Relaxed structures from a DFT study of SiH2 adsorbed on Si-terminated tetragonal MoSi2(112)

They can include metastable forms and reference structures, such as a clean host or a free molecule. Learned potentials proposed many of the starting structures, and made any amorphous part.

A slab (H2Mo24Si61), relaxed in rev-vdW-DF2 with the first 48 atoms held:
87
Lattice="12.8556 0 0 -3.222 9.6417 0 0 0 25" pbc="T T F"
Si 3.178 3.18 6
Si 9.606 3.18 6
Si -0.039 6.394 6
Si 6.389 6.394 6
Si 3.172 9.608 6
Si 9.6 9.608 6
Si 5.609 2.397 6.673
Si 12.036 2.397 6.673
Si 2.392 5.611 6.673
Si 8.82 5.611 6.673
Si -0.825 8.825 6.673
Si 5.603 8.825 6.673
Mo 1.581 1.583 7.321
Mo 8.009 1.583 7.321
Mo 4.793 4.797 7.321
Mo 11.22 4.797 7.321
Mo 1.576 8.011 7.321
Mo 8.004 8.011 7.321
Si 3.982 0.769 7.968
Si 10.41 0.769 7.968
Si 0.765 3.983 7.968
Si 7.193 3.983 7.968
Si 3.977 7.197 7.968
Si 10.404 7.197 7.968
Si 3.196 3.199 8.641
Si 9.624 3.199 8.641
Si -0.02 6.413 8.641
Si 6.407 6.413 8.641
Si 3.191 9.627 8.641
Si 9.619 9.627 8.641
Mo 5.597 2.385 9.289
Mo 12.024 2.385 9.289
Mo 2.38 5.599 9.289
Mo 8.808 5.599 9.289
Mo -0.836 8.813 9.289
Mo 5.591 8.813 9.289
Si 1.57 1.571 9.937
Si 7.997 1.571 9.937
Si 4.781 4.785 9.937
Si 11.209 4.785 9.937
Si 1.564 7.999 9.937
Si 7.992 7.999 9.937
Si 4 0.787 10.609
Si 10.428 0.787 10.609
Si 0.784 4.001 10.609
Si 7.212 4.001 10.609
Si 3.995 7.215 10.609
Si 10.423 7.215 10.609
Mo 3.189 3.189 11.277
Mo 9.618 3.186 11.262
Mo -0.029 6.401 11.257
Mo 6.398 6.4 11.262
Mo 3.182 9.615 11.265
Mo 9.611 9.622 11.268
Si 5.601 8.829 11.848
Si 5.606 2.4 11.852
Si 12.043 2.404 11.897
Si 2.376 5.625 11.851
Si 8.825 5.614 11.85
Si -0.826 8.834 11.854
Si 1.574 1.574 12.738
Si 8.021 1.564 12.725
Si 4.831 4.785 12.691
Si 11.23 4.768 12.729
Si 1.596 7.995 12.723
Si 8.013 7.986 12.726
Mo 4.024 0.805 13.175
Mo 10.44 0.8 13.161
Mo 0.82 4.046 13.203
Mo 7.24 4.024 13.173
Mo -2.404 7.231 13.173
Mo 4.033 7.249 13.175
Si 0.011 6.356 13.836
Si 3.212 3.103 13.876
Si 9.654 3.138 13.859
Si 6.442 6.358 13.864
Si 9.652 9.539 13.851
Si 3.212 9.563 13.867
Si 5.888 2.265 14.322
Si 2.768 5.43 14.29
Si 9.063 5.498 14.331
Si -0.54 8.678 14.34
Si 5.857 8.718 14.324
Si -0.619 2.127 14.449
Si 0.278 3.77 15.742
H -0.738 4.624 16.434
H 1.332 3.353 16.721

A slab (H2Mo24Si61), relaxed in rev-vdW-DF2 with the first 48 atoms held:
87
Lattice="12.8556 0 0 -3.222 9.6417 0 0 0 25" pbc="T T F"
Si 3.178 3.18 6
Si 9.606 3.18 6
Si -0.039 6.394 6
Si 6.389 6.394 6
Si 3.172 9.608 6
Si 9.6 9.608 6
Si 5.609 2.397 6.673
Si 12.036 2.397 6.673
Si 2.392 5.611 6.673
Si 8.82 5.611 6.673
Si -0.825 8.825 6.673
Si 5.603 8.825 6.673
Mo 1.581 1.583 7.321
Mo 8.009 1.583 7.321
Mo 4.793 4.797 7.321
Mo 11.22 4.797 7.321
Mo 1.576 8.011 7.321
Mo 8.004 8.011 7.321
Si 3.982 0.769 7.968
Si 10.41 0.769 7.968
Si 0.765 3.983 7.968
Si 7.193 3.983 7.968
Si 3.977 7.197 7.968
Si 10.404 7.197 7.968
Si 3.196 3.199 8.641
Si 9.624 3.199 8.641
Si -0.02 6.413 8.641
Si 6.407 6.413 8.641
Si 3.191 9.627 8.641
Si 9.619 9.627 8.641
Mo 5.597 2.385 9.289
Mo 12.024 2.385 9.289
Mo 2.38 5.599 9.289
Mo 8.808 5.599 9.289
Mo -0.836 8.813 9.289
Mo 5.591 8.813 9.289
Si 1.57 1.571 9.937
Si 7.997 1.571 9.937
Si 4.781 4.785 9.937
Si 11.209 4.785 9.937
Si 1.564 7.999 9.937
Si 7.992 7.999 9.937
Si 4 0.787 10.609
Si 10.428 0.787 10.609
Si 0.784 4.001 10.609
Si 7.212 4.001 10.609
Si 3.995 7.215 10.609
Si 10.423 7.215 10.609
Mo 3.188 3.194 11.268
Mo 9.615 3.187 11.265
Mo -0.027 6.4 11.262
Mo 6.4 6.403 11.276
Mo 3.183 9.614 11.257
Mo 9.61 9.614 11.262
Si 12.034 2.401 11.848
Si 5.607 2.406 11.854
Si 2.399 5.618 11.897
Si 8.817 5.614 11.852
Si -0.819 8.828 11.85
Si 5.587 8.838 11.851
Si 1.591 1.559 12.726
Si 8.029 1.567 12.723
Si 4.785 4.788 12.737
Si 11.232 4.778 12.725
Si 1.586 7.982 12.729
Si 8.042 7.999 12.691
Mo 4.03 0.803 13.173
Mo 10.466 0.822 13.175
Mo 0.796 4.014 13.161
Mo 7.235 4.019 13.175
Mo -2.405 7.238 13.173
Mo 4.031 7.26 13.203
Si 3.222 9.57 13.836
Si 3.23 3.112 13.851
Si 9.645 3.135 13.867
Si 6.423 6.317 13.876
Si 0.01 6.352 13.859
Si 9.653 9.572 13.864
Si 5.893 2.25 14.34
Si -0.566 2.29 14.323
Si 9.099 5.478 14.322
Si 5.979 8.645 14.29
Si -0.581 8.712 14.332
Si 2.591 5.342 14.449
Si 3.493 6.981 15.743
H 2.48 7.837 16.437
H 4.548 6.561 16.72

A slab (H2Mo24Si61), relaxed in rev-vdW-DF2 with the first 48 atoms held:
87
Lattice="12.8556 0 0 -3.222 9.6417 0 0 0 25" pbc="T T F"
Si 3.178 3.18 6
Si 9.606 3.18 6
Si -0.039 6.394 6
Si 6.389 6.394 6
Si 3.172 9.608 6
Si 9.6 9.608 6
Si 5.609 2.397 6.673
Si 12.036 2.397 6.673
Si 2.392 5.611 6.673
Si 8.82 5.611 6.673
Si -0.825 8.825 6.673
Si 5.603 8.825 6.673
Mo 1.581 1.583 7.321
Mo 8.009 1.583 7.321
Mo 4.793 4.797 7.321
Mo 11.22 4.797 7.321
Mo 1.576 8.011 7.321
Mo 8.004 8.011 7.321
Si 3.982 0.769 7.968
Si 10.41 0.769 7.968
Si 0.765 3.983 7.968
Si 7.193 3.983 7.968
Si 3.977 7.197 7.968
Si 10.404 7.197 7.968
Si 3.196 3.199 8.641
Si 9.624 3.199 8.641
Si -0.02 6.413 8.641
Si 6.407 6.413 8.641
Si 3.191 9.627 8.641
Si 9.619 9.627 8.641
Mo 5.597 2.385 9.289
Mo 12.024 2.385 9.289
Mo 2.38 5.599 9.289
Mo 8.808 5.599 9.289
Mo -0.836 8.813 9.289
Mo 5.591 8.813 9.289
Si 1.57 1.571 9.937
Si 7.997 1.571 9.937
Si 4.781 4.785 9.937
Si 11.209 4.785 9.937
Si 1.564 7.999 9.937
Si 7.992 7.999 9.937
Si 4 0.787 10.609
Si 10.428 0.787 10.609
Si 0.784 4.001 10.609
Si 7.212 4.001 10.609
Si 3.995 7.215 10.609
Si 10.423 7.215 10.609
Mo 3.182 3.192 11.257
Mo 9.613 3.193 11.265
Mo -0.037 6.406 11.263
Mo 6.411 6.403 11.276
Mo 3.199 9.632 11.322
Mo 9.617 9.612 11.255
Si 12.042 2.401 11.842
Si 5.619 2.394 11.853
Si 2.388 5.611 11.859
Si 8.815 5.609 11.85
Si -0.824 8.822 11.852
Si 5.591 8.832 11.919
Si 1.57 1.577 12.718
Si 8.032 1.599 12.7
Si 4.758 4.796 12.709
Si 11.219 4.785 12.714
Si 1.55 7.997 12.73
Si 8.035 8.011 12.665
Mo 10.476 0.801 13.141
Mo 3.997 7.205 13.14
Mo 4.008 0.816 13.162
Mo 0.797 4.026 13.178
Mo 7.23 4.023 13.176
Mo 10.436 7.236 13.176
Si 9.621 3.137 13.87
Si 3.124 3.221 13.853
Si 6.377 6.344 13.857
Si -0.053 6.42 13.864
Si 3.074 9.585 13.895
Si 9.61 9.615 13.853
Si -0.759 2.417 14.317
Si 5.454 2.656 14.315
Si 9.012 5.519 14.326
Si -0.827 8.943 14.342
Si 2.352 5.786 14.357
Si 5.973 8.635 14.412
Si 4.39 9.517 15.856
H 7.915 1.176 16.547
H 3.665 8.591 16.783

A slab (H2Mo24Si61), relaxed in rev-vdW-DF2 with the first 48 atoms held:
87
Lattice="12.8556 0 0 -3.222 9.6417 0 0 0 25" pbc="T T F"
Si 3.178 3.18 6
Si 9.606 3.18 6
Si -0.039 6.394 6
Si 6.389 6.394 6
Si 3.172 9.608 6
Si 9.6 9.608 6
Si 5.609 2.397 6.673
Si 12.036 2.397 6.673
Si 2.392 5.611 6.673
Si 8.82 5.611 6.673
Si -0.825 8.825 6.673
Si 5.603 8.825 6.673
Mo 1.581 1.583 7.321
Mo 8.009 1.583 7.321
Mo 4.793 4.797 7.321
Mo 11.22 4.797 7.321
Mo 1.576 8.011 7.321
Mo 8.004 8.011 7.321
Si 3.982 0.769 7.968
Si 10.41 0.769 7.968
Si 0.765 3.983 7.968
Si 7.193 3.983 7.968
Si 3.977 7.197 7.968
Si 10.404 7.197 7.968
Si 3.196 3.199 8.641
Si 9.624 3.199 8.641
Si -0.02 6.413 8.641
Si 6.407 6.413 8.641
Si 3.191 9.627 8.641
Si 9.619 9.627 8.641
Mo 5.597 2.385 9.289
Mo 12.024 2.385 9.289
Mo 2.38 5.599 9.289
Mo 8.808 5.599 9.289
Mo -0.836 8.813 9.289
Mo 5.591 8.813 9.289
Si 1.57 1.571 9.937
Si 7.997 1.571 9.937
Si 4.781 4.785 9.937
Si 11.209 4.785 9.937
Si 1.564 7.999 9.937
Si 7.992 7.999 9.937
Si 4 0.787 10.609
Si 10.428 0.787 10.609
Si 0.784 4.001 10.609
Si 7.212 4.001 10.609
Si 3.995 7.215 10.609
Si 10.423 7.215 10.609
Mo 3.179 3.189 11.257
Mo 9.62 3.192 11.269
Mo -0.026 6.401 11.26
Mo 6.398 6.406 11.267
Mo 3.181 9.624 11.257
Mo 9.607 9.619 11.259
Si 5.611 2.401 11.849
Si 12.053 2.386 11.834
Si 8.825 5.608 11.85
Si 2.393 5.605 11.927
Si -0.822 8.825 11.852
Si 5.606 8.83 11.851
Si 1.568 1.586 12.74
Si 7.99 1.586 12.742
Si 4.772 4.811 12.739
Si 11.208 4.819 12.724
Si 1.592 8.035 12.666
Si 7.987 8.02 12.728
Mo 4.024 0.795 13.166
Mo 10.447 0.808 13.18
Mo 0.81 4.012 13.206
Mo 7.228 4.029 13.175
Mo -2.408 7.241 13.169
Mo 4.01 7.248 13.172
Si 3.179 3.208 13.834
Si -0.06 6.443 13.821
Si 12.792 0.013 13.853
Si 9.553 3.241 13.868
Si 6.338 6.424 13.872
Si 3.146 9.64 13.861
Si 5.563 2.548 14.333
Si 11.884 2.654 14.284
Si 8.705 5.866 14.325
Si 5.53 8.993 14.318
Si -0.938 9.059 14.337
Si 2.237 5.958 14.546
Si 1.044 4.368 15.789
H -0.082 4.99 16.567
H 1.739 3.364 16.661

A slab (H2Mo24Si61), relaxed in rev-vdW-DF2 with the first 48 atoms held:
87
Lattice="12.8556 0 0 -3.222 9.6417 0 0 0 25" pbc="T T F"
Si 3.178 3.18 6
Si 9.606 3.18 6
Si -0.039 6.394 6
Si 6.389 6.394 6
Si 3.172 9.608 6
Si 9.6 9.608 6
Si 5.609 2.397 6.673
Si 12.036 2.397 6.673
Si 2.392 5.611 6.673
Si 8.82 5.611 6.673
Si -0.825 8.825 6.673
Si 5.603 8.825 6.673
Mo 1.581 1.583 7.321
Mo 8.009 1.583 7.321
Mo 4.793 4.797 7.321
Mo 11.22 4.797 7.321
Mo 1.576 8.011 7.321
Mo 8.004 8.011 7.321
Si 3.982 0.769 7.968
Si 10.41 0.769 7.968
Si 0.765 3.983 7.968
Si 7.193 3.983 7.968
Si 3.977 7.197 7.968
Si 10.404 7.197 7.968
Si 3.196 3.199 8.641
Si 9.624 3.199 8.641
Si -0.02 6.413 8.641
Si 6.407 6.413 8.641
Si 3.191 9.627 8.641
Si 9.619 9.627 8.641
Mo 5.597 2.385 9.289
Mo 12.024 2.385 9.289
Mo 2.38 5.599 9.289
Mo 8.808 5.599 9.289
Mo -0.836 8.813 9.289
Mo 5.591 8.813 9.289
Si 1.57 1.571 9.937
Si 7.997 1.571 9.937
Si 4.781 4.785 9.937
Si 11.209 4.785 9.937
Si 1.564 7.999 9.937
Si 7.992 7.999 9.937
Si 4 0.787 10.609
Si 10.428 0.787 10.609
Si 0.784 4.001 10.609
Si 7.212 4.001 10.609
Si 3.995 7.215 10.609
Si 10.423 7.215 10.609
Mo 3.184 3.189 11.261
Mo 9.614 3.192 11.262
Mo -0.025 6.403 11.258
Mo 6.403 6.395 11.257
Mo 3.184 9.624 11.267
Mo 9.612 9.616 11.266
Si 5.595 2.415 11.835
Si 12.033 2.399 11.849
Si -0.821 8.83 11.849
Si 2.393 5.617 11.85
Si 8.817 5.606 11.929
Si 5.605 8.828 11.853
Si 1.589 1.564 12.734
Si 8.03 1.567 12.724
Si -1.605 4.812 12.664
Si 4.789 4.783 12.743
Si 1.577 7.995 12.741
Si 8.025 7.989 12.716
Mo 4.017 0.81 13.179
Mo 10.457 0.804 13.174
Mo 0.798 4.023 13.169
Mo 7.226 4.024 13.206
Mo -2.4 7.228 13.172
Mo 4.016 7.237 13.165
Si 9.659 3.148 13.824
Si 6.421 6.367 13.828
Si 3.214 3.168 13.86
Si -0.004 6.363 13.865
Si 9.631 9.547 13.872
Si 3.229 9.556 13.864
Si 5.864 2.24 14.284
Si -0.554 2.262 14.318
Si 2.566 5.551 14.334
Si -0.644 8.741 14.314
Si 5.861 8.701 14.338
Si 9.192 5.439 14.551
Si 7.596 4.251 15.788
H 8.21 3.116 16.558
H 6.596 4.944 16.664
